Relaxed structures: I4/mmm RbAgO(101) on F-43m BeSe(110)

2 cells of RbAgO(101) on 6 of BeSe(110), with [010] along [001]; the film is strained by +3.5% and −4.9% in the plane and +1.4% along its normal. The learned potential PET-MAD placed the film on the substrate, for up to three pairs of terminations. DFT then relaxed up to 6 Å on each side of the interface, with the rest of the substrate held and the rest of the film rigid, and the same atoms of each slab alone.

The interface (32 Ag, 60 Be, 32 O, 32 Rb and 60 Se atoms), relaxed in r2SCAN+rVV10:
216
Lattice="0 10.311 0 -10.9365 0 0 0 0 51.84" pbc="T T F"
Se -10.934 1.208 6.737
Se -7.289 1.208 6.737
Se -3.643 1.208 6.737
Se -10.934 6.363 6.737
Se -7.289 6.363 6.737
Se -3.643 6.363 6.737
Be -9.112 2.209 7.285
Be -5.466 2.209 7.285
Be -1.821 2.209 7.285
Be -9.112 7.365 7.285
Be -5.466 7.365 7.285
Be -1.821 7.365 7.285
Be -10.934 0.011 8.615
Be -7.288 0.011 8.615
Be -3.643 0.011 8.615
Be -10.934 5.167 8.615
Be -7.288 5.167 8.615
Be -3.643 5.167 8.615
Se -9.112 3.871 8.677
Se -5.467 3.871 8.677
Se -1.821 3.871 8.677
Se -9.112 9.027 8.677
Se -5.467 9.027 8.677
Se -1.821 9.027 8.677
Se -7.29 1.28 10.484
Se -3.645 1.28 10.484
Se 0.001 1.28 10.484
Be -9.112 2.573 10.506
Be -5.467 2.573 10.506
Be -1.821 2.573 10.506
Se -7.29 6.436 10.484
Se -3.645 6.436 10.484
Se 0.001 6.436 10.484
Be -9.112 7.729 10.506
Be -5.467 7.729 10.506
Be -1.821 7.729 10.506
Be -7.291 0 12.306
Be -3.646 0 12.306
Be 0 0 12.306
Se -9.114 3.867 12.306
Se -5.468 3.867 12.306
Se -1.823 3.867 12.306
Be -7.291 5.155 12.306
Be -3.646 5.155 12.306
Be 0 5.155 12.306
Se -9.114 9.022 12.306
Se -5.468 9.022 12.306
Se -1.823 9.022 12.306
Se -7.291 1.289 14.128
Se -3.646 1.289 14.128
Se 0 1.289 14.128
Be -9.114 2.578 14.128
Be -5.468 2.578 14.128
Be -1.823 2.578 14.128
Se -7.291 6.444 14.128
Se -3.646 6.444 14.128
Se 0 6.444 14.128
Be -9.114 7.733 14.128
Be -5.468 7.733 14.128
Be -1.823 7.733 14.128
Be -7.291 0 15.951
Be -3.646 0 15.951
Be 0 0 15.951
Se -9.114 3.867 15.951
Se -5.468 3.867 15.951
Se -1.823 3.867 15.951
Be -7.291 5.155 15.951
Be -3.646 5.155 15.951
Be 0 5.155 15.951
Se -9.114 9.022 15.951
Se -5.468 9.022 15.951
Se -1.823 9.022 15.951
Se -7.291 1.289 17.774
Se -3.646 1.289 17.774
Se 0 1.289 17.774
Be -9.114 2.578 17.774
Be -5.468 2.578 17.774
Be -1.823 2.578 17.774
Se -7.291 6.444 17.774
Se -3.646 6.444 17.774
Se 0 6.444 17.774
Be -9.114 7.733 17.774
Be -5.468 7.733 17.774
Be -1.823 7.733 17.774
Be -7.295 0.033 19.647
Be -3.652 0.004 19.573
Se -1.819 3.847 19.596
Se -9.118 3.857 19.601
Se -5.474 3.851 19.606
Be -7.291 5.147 19.562
Be -3.646 5.136 19.566
Be -0.006 5.144 19.564
Se -9.106 9.019 19.599
Se -5.469 9.031 19.579
Se -1.825 9.021 19.604
Be -10.922 10.305 19.576
Se -10.915 1.278 21.434
Se -3.647 1.323 21.396
Se -3.646 6.432 21.404
Se -7.28 6.48 21.364
Se -0.015 6.454 21.375
Be -1.837 7.724 21.448
Be -5.467 7.775 21.427
Se -7.306 1.271 21.515
Be -9.065 2.578 21.459
Be -5.522 2.565 21.478
Be -1.801 2.573 21.46
Be -9.12 7.758 21.468
Be -7.233 4.835 22.719
Be -10.923 9.824 22.717
Be -3.603 4.736 22.751
Be -0.022 4.863 22.813
Be -3.659 9.97 22.756
Se -5.474 9.007 23.223
Se -9.084 3.919 23.309
Se -1.853 8.95 23.343
Se -5.453 3.82 23.374
Se -1.79 3.761 23.351
Se -9.163 8.846 23.351
Be -7.345 10.282 23.541
O -7.431 0.557 24.902
Rb -9.957 1.455 25.278
Rb -4.262 6.827 25.279
Ag -6.581 1.98 26.153
Ag -6.753 9.284 26.193
O -2.462 5.425 26.358
Rb -7.469 5.476 26.518
Rb -1.896 0.19 26.706
Ag -1.341 3.844 26.899
Ag -1.298 6.982 26.924
O -5.951 7.733 27.331
O -5.854 3.323 27.494
O -0.124 2.288 27.578
O -0.144 8.545 27.643
Ag -4.658 1.809 28.202
Ag -4.721 9.154 28.156
Ag -9.91 3.853 28.296
Ag -9.911 7.002 28.339
Rb -4.246 5.355 28.449
Rb -9.441 0.201 28.598
O -3.488 0.281 28.937
O -8.762 5.418 28.976
Rb -1.637 2.164 30.007
Rb -7.072 3.481 30.024
Rb -7.045 7.346 30.011
Rb -1.668 8.672 30.012
O -10.842 0.255 31.087
O -5.373 5.411 31.087
Rb -4.447 0.261 31.591
Rb -9.916 5.417 31.591
Ag -9.63 1.741 31.809
Ag -4.178 3.921 31.819
Ag -4.162 6.896 31.809
Ag -9.647 9.076 31.819
O -8.405 3.219 32.534
O -2.937 8.375 32.534
O -2.961 2.448 32.555
O -8.429 7.603 32.555
Ag -7.19 1.746 33.271
Ag -1.734 3.923 33.278
Ag -1.722 6.901 33.271
Ag -7.202 9.079 33.278
Rb -1.442 0.254 33.504
Rb -6.911 5.41 33.504
O -5.994 0.257 34.002
O -0.526 5.413 34.002
Rb -4.318 2.196 35.077
Rb -9.774 3.478 35.065
Rb -9.786 7.352 35.077
Rb -4.306 8.633 35.065
O -2.633 0.255 36.135
O -8.101 5.411 36.135
Rb -7.175 0.261 36.639
Rb -1.707 5.417 36.639
Ag -1.421 1.741 36.858
Ag -6.906 3.921 36.868
Ag -6.889 6.896 36.858
Ag -1.438 9.076 36.868
O -5.689 2.448 37.603
O -0.196 3.219 37.582
O -0.221 7.603 37.603
O -5.664 8.375 37.582
Ag -9.918 1.746 38.319
Ag -4.461 3.923 38.327
Ag -4.45 6.901 38.319
Ag -9.93 9.079 38.327
Rb -4.17 0.254 38.552
Rb -9.638 5.41 38.552
O -8.722 0.257 39.05
O -3.254 5.413 39.05
Rb -7.004 2.197 40.087
Rb -1.568 3.486 40.136
Rb -1.535 7.353 40.087
Rb -7.036 8.642 40.136
O -5.294 0.276 41.201
O -10.762 5.432 41.201
Rb -9.953 0.305 41.687
Rb -4.485 5.461 41.687
Ag -9.588 3.88 41.877
Ag -4.12 9.035 41.877
Ag -4.107 1.77 41.978
Ag -9.576 6.926 41.978
O -8.365 2.364 42.532
O -2.896 7.519 42.532
O -2.926 3.264 42.791
O -8.394 8.42 42.791
Ag -7.197 3.84 43.322
Ag -1.729 8.996 43.322
Rb -6.82 0.291 43.458
Ag -1.688 1.734 43.467
Rb -1.352 5.447 43.458
Ag -7.157 6.889 43.467
O -0.541 0.163 44.047
O -6.009 5.318 44.047
Rb -4.319 3.728 45.114
Rb -9.787 8.884 45.114

The strained slab of I4/mmm RbAgO(101) alone (32 Ag, 32 O and 32 Rb atoms), relaxed in r2SCAN+rVV10:
96
Lattice="0 10.311 0 -10.9365 0 0 0 0 33.6" pbc="T T F"
Rb -9.769 1.954 6.807
Rb -4.3 7.107 6.805
O -8.058 0.352 7.789
O -2.587 5.507 7.788
Rb -1.776 0.236 8.446
Ag -1.435 3.957 8.399
Rb -7.247 5.392 8.447
Ag -6.904 9.112 8.398
Ag -6.869 1.827 8.527
Ag -1.399 6.982 8.527
O -0.222 2.422 9.095
O -5.69 7.578 9.092
O -5.712 3.303 9.339
O -0.243 8.458 9.341
Ag -9.979 3.91 9.911
Ag -4.511 9.066 9.908
Ag -4.503 1.791 10.008
Ag -9.971 6.946 10.01
Rb -9.558 0.209 10.195
Rb -4.09 5.366 10.194
O -3.329 0.244 10.689
O -8.797 5.399 10.692
Rb -1.571 2.198 11.74
Rb -7.038 7.355 11.74
Rb -7.071 3.481 11.788
Rb -1.604 8.637 11.788
O -10.825 0.268 12.824
O -5.357 5.424 12.824
Rb -4.431 0.274 13.328
Rb -9.899 5.429 13.328
Ag -9.614 1.754 13.547
Ag -4.146 6.909 13.547
Ag -4.162 3.933 13.557
Ag -9.63 9.089 13.557
O -2.945 2.461 14.292
O -8.389 3.232 14.271
O -8.413 7.616 14.292
O -2.92 8.387 14.271
Ag -7.174 1.758 15.008
Ag -1.717 3.936 15.016
Ag -1.706 6.914 15.008
Ag -7.186 9.091 15.016
Rb -1.426 0.267 15.241
Rb -6.894 5.422 15.241
O -5.978 0.27 15.739
O -0.51 5.425 15.739
Rb -4.301 2.209 16.815
Rb -9.758 3.49 16.802
Rb -9.77 7.365 16.815
Rb -4.29 8.646 16.802
O -2.616 0.268 17.873
O -8.085 5.424 17.873
Rb -7.159 0.274 18.377
Rb -1.69 5.429 18.377
Ag -1.405 1.754 18.595
Ag -6.89 3.933 18.605
Ag -6.873 6.909 18.595
Ag -1.421 9.089 18.605
O -5.672 2.461 19.341
O -0.18 3.232 19.32
O -0.204 7.616 19.341
O -5.648 8.387 19.32
Ag -9.902 1.758 20.057
Ag -4.445 3.936 20.064
Ag -4.433 6.914 20.057
Ag -9.913 9.091 20.064
Rb -4.154 0.267 20.29
Rb -9.622 5.422 20.29
O -8.705 0.27 20.788
O -3.237 5.425 20.788
Rb -6.987 2.21 21.824
Rb -1.519 7.365 21.824
Rb -1.551 3.499 21.873
Rb -7.02 8.654 21.873
O -5.277 0.289 22.939
O -10.746 5.445 22.939
Rb -9.937 0.318 23.424
Rb -4.468 5.473 23.424
Ag -9.571 3.892 23.615
Ag -4.103 9.048 23.615
Ag -4.091 1.783 23.715
Ag -9.559 6.939 23.715
O -8.348 2.376 24.269
O -2.88 7.532 24.269
O -2.909 3.277 24.528
O -8.378 8.432 24.528
Ag -7.181 3.853 25.059
Ag -1.713 9.008 25.059
Rb -6.803 0.304 25.195
Ag -1.672 1.747 25.204
Rb -1.335 5.459 25.195
Ag -7.14 6.902 25.204
O -0.525 0.176 25.784
O -5.993 5.331 25.784
Rb -4.303 3.741 26.852
Rb -9.771 8.896 26.852
